Relaxed structures: Pm-3m Fe4N(110) on F-43m CdTe(110)

3 cells of Fe4N(110) on 2 of CdTe(110), with [1-11] along [001]; the film is strained by −0.6% and −0.6% in the plane and +0.6% along its normal. The learned potential PET-MAD placed the film on the substrate, for up to three pairs of terminations. DFT then relaxed up to 6 Å on each side of the interface, with the rest of the substrate held and the rest of the film rigid, and the same atoms of each slab alone.

The strained slab of Pm-3m Fe4N(110) alone (60 Fe and 15 N atoms), relaxed in r2SCAN+rVV10:
75
Lattice="0 6.5269 0 -9.2304 0 0 0 0 25.6" pbc="T T F"
Fe -0.282 1.714 6.86
Fe -4.686 2 6.87
Fe -3.359 3.89 6.86
Fe -7.763 4.176 6.87
Fe -6.435 6.065 6.86
Fe -1.61 6.352 6.87
N -5.563 0.766 8.011
N -8.64 2.942 8.011
N -2.486 5.118 8.011
Fe -7.101 1.854 8.132
Fe -2.485 1.856 8.098
Fe -5.561 4.032 8.098
Fe -0.948 4.03 8.132
Fe -8.638 6.208 8.098
Fe -4.025 6.205 8.132
Fe -4.802 1.835 9.444
Fe -0.172 1.87 9.442
Fe -7.879 4.011 9.444
Fe -3.249 4.046 9.442
Fe -6.326 6.221 9.442
Fe -1.726 6.186 9.444
N -0.949 0.764 10.778
Fe -7.103 1.851 10.797
Fe -2.488 1.851 10.785
N -4.026 2.94 10.778
Fe -5.565 4.027 10.785
Fe -0.949 4.027 10.797
N -7.103 5.116 10.778
Fe -8.641 6.203 10.785
Fe -4.026 6.202 10.797
Fe -4.795 1.852 12.126
Fe -0.18 1.852 12.126
Fe -7.872 4.027 12.126
Fe -3.257 4.027 12.126
Fe -6.333 6.203 12.126
Fe -1.718 6.203 12.126
N -5.564 0.764 13.474
Fe -7.103 1.852 13.474
Fe -2.487 1.852 13.474
N -8.641 2.94 13.474
Fe -5.564 4.027 13.474
Fe -0.949 4.027 13.474
N -2.487 5.115 13.474
Fe -8.641 6.203 13.474
Fe -4.026 6.203 13.474
Fe -4.795 1.852 14.822
Fe -0.18 1.852 14.822
Fe -7.872 4.027 14.822
Fe -3.257 4.027 14.822
Fe -6.333 6.203 14.822
Fe -1.718 6.203 14.822
N -0.949 0.764 16.17
Fe -7.103 1.852 16.17
Fe -2.487 1.852 16.17
N -4.026 2.94 16.17
Fe -5.564 4.027 16.17
Fe -0.949 4.027 16.17
N -7.103 5.115 16.17
Fe -8.641 6.203 16.17
Fe -4.026 6.203 16.17
Fe -4.795 1.852 17.518
Fe -0.18 1.852 17.518
Fe -7.872 4.027 17.518
Fe -3.257 4.027 17.518
Fe -6.333 6.203 17.518
Fe -1.718 6.203 17.518
N -5.564 0.764 18.866
Fe -7.103 1.852 18.866
Fe -2.487 1.852 18.866
N -8.641 2.94 18.866
Fe -5.564 4.027 18.866
Fe -0.949 4.027 18.866
N -2.487 5.115 18.866
Fe -8.641 6.203 18.866
Fe -4.026 6.203 18.866

The interface (20 Cd, 60 Fe, 15 N and 20 Te atoms), relaxed in r2SCAN+rVV10:
115
Lattice="0 6.5269 0 -9.2304 0 0 0 0 50.4" pbc="T T F"
Te -4.618 5.041 7.226
Te -0.002 5.041 7.226
Cd -6.927 3.733 8.033
Cd -2.311 3.733 8.033
Cd -4.616 6.459 9.646
Cd -0.001 6.459 9.646
Te -6.926 1.579 9.774
Te -2.31 1.579 9.774
Cd -6.923 3.264 12.037
Cd -2.308 3.264 12.037
Te -4.615 4.895 12.037
Te 0 4.895 12.037
Cd -4.615 0 14.344
Cd 0 0 14.344
Te -6.923 1.632 14.344
Te -2.308 1.632 14.344
Cd -6.923 3.264 16.652
Cd -2.308 3.264 16.652
Te -4.615 4.895 16.652
Te 0 4.895 16.652
Cd -4.615 0 18.96
Cd 0 0 18.96
Te -6.923 1.632 18.96
Te -2.308 1.632 18.96
Cd -6.923 3.264 21.267
Cd -2.308 3.264 21.267
Te -4.615 4.895 21.267
Te 0 4.895 21.267
Cd -4.615 0 23.575
Cd 0 0 23.575
Te -6.923 1.632 23.575
Te -2.308 1.632 23.575
Cd -6.822 3.539 25.611
Cd -2.336 3.204 25.922
Te -0.032 4.911 25.858
Te -4.49 5.045 26.012
Te -6.759 1.811 27.947
Te -2.229 1.792 28.449
Cd -8.544 5.997 28.396
Cd -5.643 4.977 28.669
Fe -4.632 1.445 29.606
Fe -7.756 3.637 29.694
Fe -1.802 6.072 29.778
Fe -7.314 1.244 30.7
N -8.768 2.469 30.748
Fe -1.12 3.496 30.715
N -2.606 4.664 30.734
N -5.651 0.315 30.761
Fe -4.21 5.632 30.877
Fe -5.696 3.431 31.012
Fe -8.815 5.573 30.987
Fe -2.697 1.382 31.08
Fe -0.292 1.341 32.034
Fe -6.494 5.745 32.045
Fe -3.338 3.581 32.086
Fe -4.962 1.367 32.231
Fe -7.995 3.479 32.215
Fe -1.853 5.692 32.238
Fe -1.019 3.576 33.439
N -1.019 0.355 33.496
Fe -7.196 1.412 33.459
N -4.092 2.541 33.499
N -7.181 4.697 33.484
Fe -8.727 5.764 33.544
Fe -4.122 5.804 33.486
Fe -2.566 1.437 33.577
Fe -5.626 3.638 33.553
Fe -0.206 1.487 34.808
Fe -3.287 3.675 34.815
Fe -6.382 5.855 34.805
Fe -4.851 1.502 34.875
Fe -7.915 3.651 34.859
Fe -1.755 5.825 34.864
N -5.613 0.396 36.188
Fe -7.151 1.483 36.188
Fe -2.536 1.483 36.188
N -8.69 2.571 36.188
Fe -5.613 3.659 36.188
Fe -0.998 3.659 36.188
N -2.536 4.747 36.188
Fe -8.69 5.835 36.188
Fe -4.075 5.835 36.188
Fe -4.844 1.483 37.536
Fe -0.229 1.483 37.536
Fe -7.921 3.659 37.536
Fe -3.305 3.659 37.536
Fe -6.382 5.835 37.536
Fe -1.767 5.835 37.536
N -0.998 0.396 38.884
Fe -7.151 1.483 38.884
Fe -2.536 1.483 38.884
N -4.075 2.571 38.884
Fe -5.613 3.659 38.884
Fe -0.998 3.659 38.884
N -7.151 4.747 38.884
Fe -8.69 5.835 38.884
Fe -4.075 5.835 38.884
Fe -4.844 1.483 40.232
Fe -0.229 1.483 40.232
Fe -7.921 3.659 40.232
Fe -3.305 3.659 40.232
Fe -6.382 5.835 40.232
Fe -1.767 5.835 40.232
N -5.613 0.396 41.58
Fe -7.151 1.483 41.58
Fe -2.536 1.483 41.58
N -8.69 2.571 41.58
Fe -5.613 3.659 41.58
Fe -0.998 3.659 41.58
N -2.536 4.747 41.58
Fe -8.69 5.835 41.58
Fe -4.075 5.835 41.58
Fe -4.844 1.483 42.928
Fe -7.921 3.659 42.928
Fe -1.767 5.835 42.928

The strained slab of Pm-3m Fe4N(110) alone (60 Fe and 15 N atoms), relaxed in r2SCAN+rVV10:
75
Lattice="0 6.5269 0 -9.2304 0 0 0 0 26.88" pbc="T T F"
Fe -4.689 1.819 7.158
Fe -7.765 3.995 7.159
Fe -1.612 6.171 7.158
N -5.691 0.404 7.944
N -8.768 2.58 7.944
N -2.614 4.755 7.944
Fe -7.242 1.473 8.077
Fe -1.088 3.649 8.076
Fe -4.166 5.823 8.076
Fe -2.684 1.39 8.431
Fe -5.76 3.565 8.431
Fe -8.837 5.742 8.431
Fe -0.327 1.464 9.243
Fe -3.402 3.639 9.244
Fe -6.48 5.815 9.243
Fe -4.974 1.411 9.565
Fe -8.05 3.587 9.565
Fe -1.897 5.763 9.565
Fe -7.208 1.511 10.707
Fe -1.054 3.687 10.707
Fe -4.131 5.862 10.708
N -1.025 0.467 10.752
Fe -2.571 1.544 10.846
N -4.102 2.642 10.752
Fe -5.648 3.719 10.847
N -7.178 4.818 10.752
Fe -8.724 5.895 10.846
Fe -0.215 1.603 12.044
Fe -3.292 3.778 12.044
Fe -6.369 5.954 12.044
Fe -4.844 1.588 12.135
Fe -7.921 3.764 12.135
Fe -1.767 5.939 12.135
N -5.621 0.487 13.44
Fe -7.159 1.575 13.44
Fe -2.544 1.575 13.44
N -8.698 2.663 13.44
Fe -5.621 3.75 13.44
Fe -1.006 3.75 13.44
N -2.544 4.838 13.44
Fe -8.698 5.926 13.44
Fe -4.082 5.926 13.44
Fe -4.852 1.575 14.788
Fe -0.237 1.575 14.788
Fe -7.929 3.75 14.788
Fe -3.313 3.75 14.788
Fe -6.39 5.926 14.788
Fe -1.775 5.926 14.788
N -1.006 0.487 16.136
Fe -7.159 1.575 16.136
Fe -2.544 1.575 16.136
N -4.082 2.663 16.136
Fe -5.621 3.75 16.136
Fe -1.006 3.75 16.136
N -7.159 4.838 16.136
Fe -8.698 5.926 16.136
Fe -4.082 5.926 16.136
Fe -4.852 1.575 17.484
Fe -0.237 1.575 17.484
Fe -7.929 3.75 17.484
Fe -3.313 3.75 17.484
Fe -6.39 5.926 17.484
Fe -1.775 5.926 17.484
N -5.621 0.487 18.832
Fe -7.159 1.575 18.832
Fe -2.544 1.575 18.832
N -8.698 2.663 18.832
Fe -5.621 3.75 18.832
Fe -1.006 3.75 18.832
N -2.544 4.838 18.832
Fe -8.698 5.926 18.832
Fe -4.082 5.926 18.832
Fe -4.852 1.575 20.18
Fe -7.929 3.75 20.18
Fe -1.775 5.926 20.18

The interface (20 Cd, 60 Fe, 15 N and 20 Te atoms), relaxed in r2SCAN+rVV10:
115
Lattice="0 6.5269 0 -9.2304 0 0 0 0 50.4" pbc="T T F"
Te -4.618 5.041 7.484
Te -0.002 5.041 7.484
Cd -6.927 3.733 8.291
Cd -2.311 3.733 8.291
Cd -4.616 6.459 9.904
Cd -0.001 6.459 9.904
Te -6.926 1.579 10.033
Te -2.31 1.579 10.033
Cd -6.923 3.264 12.295
Cd -2.308 3.264 12.295
Te -4.615 4.895 12.295
Te 0 4.895 12.295
Cd -4.615 0 14.602
Cd 0 0 14.602
Te -6.923 1.632 14.602
Te -2.308 1.632 14.602
Cd -6.923 3.264 16.91
Cd -2.308 3.264 16.91
Te -4.615 4.895 16.91
Te 0 4.895 16.91
Cd -4.615 0 19.218
Cd 0 0 19.218
Te -6.923 1.632 19.218
Te -2.308 1.632 19.218
Cd -6.923 3.264 21.525
Cd -2.308 3.264 21.525
Te -4.615 4.895 21.525
Te 0 4.895 21.525
Cd -4.615 0 23.833
Cd 0 0 23.833
Te -6.923 1.632 23.833
Te -2.308 1.632 23.833
Cd -2.288 3.345 26.054
Te -4.64 4.856 26.108
Cd -6.987 3.257 26.156
Te -9.221 4.948 26.17
Te -6.772 1.464 28.367
Te -2.169 1.861 28.44
Cd -0.054 0.002 28.522
Cd -4.435 6.267 28.528
N -4.638 1.642 30.744
Fe -6.234 2.665 30.672
N -7.719 3.848 30.662
N -1.567 5.932 30.684
Fe -3.197 0.4 30.758
Fe -9.153 5.042 30.762
Fe -7.727 0.577 30.897
Fe -1.629 2.681 30.931
Fe -4.599 4.838 31.028
Fe -5.42 0.534 32.021
Fe -0.831 0.56 32.008
Fe -8.502 2.755 31.989
Fe -6.902 4.879 31.987
Fe -2.3 4.851 32.013
Fe -3.885 2.669 32.067
Fe -7.716 0.54 33.412
Fe -3.088 0.534 33.386
N -0.013 1.64 33.392
Fe -6.174 2.727 33.369
Fe -1.545 2.723 33.439
N -3.087 3.801 33.426
Fe -0.005 4.907 33.387
N -6.176 5.977 33.414
Fe -4.634 4.883 33.466
Fe -0.78 0.548 34.758
Fe -5.397 0.561 34.753
Fe -8.465 2.722 34.752
Fe -3.843 2.723 34.786
Fe -6.952 4.89 34.756
Fe -2.305 4.907 34.757
Fe -7.702 0.547 36.107
Fe -3.087 0.547 36.107
N -4.625 1.634 36.107
Fe -6.163 2.722 36.107
Fe -1.548 2.722 36.107
N -7.702 3.81 36.107
Fe -4.625 4.898 36.107
Fe -0.01 4.898 36.107
N -1.548 5.986 36.107
Fe -5.394 0.547 37.455
Fe -0.779 0.547 37.455
Fe -8.471 2.722 37.455
Fe -3.856 2.722 37.455
Fe -6.933 4.898 37.455
Fe -2.317 4.898 37.455
Fe -7.702 0.547 38.803
Fe -3.087 0.547 38.803
N -0.01 1.634 38.803
Fe -6.163 2.722 38.803
Fe -1.548 2.722 38.803
N -3.087 3.81 38.803
Fe -4.625 4.898 38.803
Fe -0.01 4.898 38.803
N -6.163 5.986 38.803
Fe -5.394 0.547 40.151
Fe -0.779 0.547 40.151
Fe -8.471 2.722 40.151
Fe -3.856 2.722 40.151
Fe -6.933 4.898 40.151
Fe -2.317 4.898 40.151
Fe -7.702 0.547 41.499
Fe -3.087 0.547 41.499
N -4.625 1.634 41.499
Fe -6.163 2.722 41.499
Fe -1.548 2.722 41.499
N -7.702 3.81 41.499
Fe -4.625 4.898 41.499
Fe -0.01 4.898 41.499
N -1.548 5.986 41.499
Fe -5.394 0.547 42.847
Fe -0.779 0.547 42.847
Fe -8.471 2.722 42.847
Fe -3.856 2.722 42.847
Fe -6.933 4.898 42.847
Fe -2.317 4.898 42.847

The strained slab of Pm-3m Fe4N(110) alone (60 Fe and 15 N atoms), relaxed in r2SCAN+rVV10:
75
Lattice="0 6.5269 0 -9.2304 0 0 0 0 25.6" pbc="T T F"
Fe -3.151 0.442 6.747
N -4.591 1.672 6.681
Fe -6.228 2.618 6.747
N -7.668 3.847 6.68
Fe -0.074 4.793 6.747
N -1.514 6.023 6.681
Fe -7.729 0.495 7.117
Fe -1.575 2.671 7.118
Fe -4.652 4.846 7.118
Fe -5.378 0.556 7.998
Fe -8.454 2.732 7.998
Fe -2.301 4.908 7.998
Fe -0.778 0.536 8.082
Fe -3.855 2.712 8.082
Fe -6.932 4.887 8.082
Fe -3.042 0.596 9.374
N -9.199 1.677 9.431
Fe -6.119 2.771 9.374
N -3.046 3.852 9.431
Fe -9.196 4.947 9.374
N -6.123 6.028 9.431
Fe -7.651 0.603 9.476
Fe -1.498 2.779 9.476
Fe -4.574 4.954 9.476
Fe -5.327 0.621 10.748
Fe -8.404 2.796 10.748
Fe -2.25 4.972 10.748
Fe -0.725 0.607 10.796
Fe -3.801 2.783 10.796
Fe -6.878 4.958 10.796
Fe -7.651 0.595 12.126
Fe -3.036 0.595 12.126
N -4.574 1.683 12.126
Fe -6.113 2.77 12.126
Fe -1.498 2.77 12.126
N -7.651 3.858 12.126
Fe -9.19 4.946 12.126
Fe -4.574 4.946 12.126
N -1.498 6.034 12.126
Fe -5.344 0.595 13.474
Fe -0.728 0.595 13.474
Fe -8.42 2.77 13.474
Fe -3.805 2.77 13.474
Fe -6.882 4.946 13.474
Fe -2.267 4.946 13.474
Fe -7.651 0.595 14.822
Fe -3.036 0.595 14.822
N -9.19 1.683 14.822
Fe -6.113 2.77 14.822
Fe -1.498 2.77 14.822
N -3.036 3.858 14.822
Fe -9.19 4.946 14.822
Fe -4.574 4.946 14.822
N -6.113 6.034 14.822
Fe -5.344 0.595 16.17
Fe -0.728 0.595 16.17
Fe -8.42 2.77 16.17
Fe -3.805 2.77 16.17
Fe -6.882 4.946 16.17
Fe -2.267 4.946 16.17
Fe -7.651 0.595 17.518
Fe -3.036 0.595 17.518
N -4.574 1.683 17.518
Fe -6.113 2.77 17.518
Fe -1.498 2.77 17.518
N -7.651 3.858 17.518
Fe -9.19 4.946 17.518
Fe -4.574 4.946 17.518
N -1.498 6.034 17.518
Fe -5.344 0.595 18.866
Fe -0.728 0.595 18.866
Fe -8.42 2.77 18.866
Fe -3.805 2.77 18.866
Fe -6.882 4.946 18.866
Fe -2.267 4.946 18.866
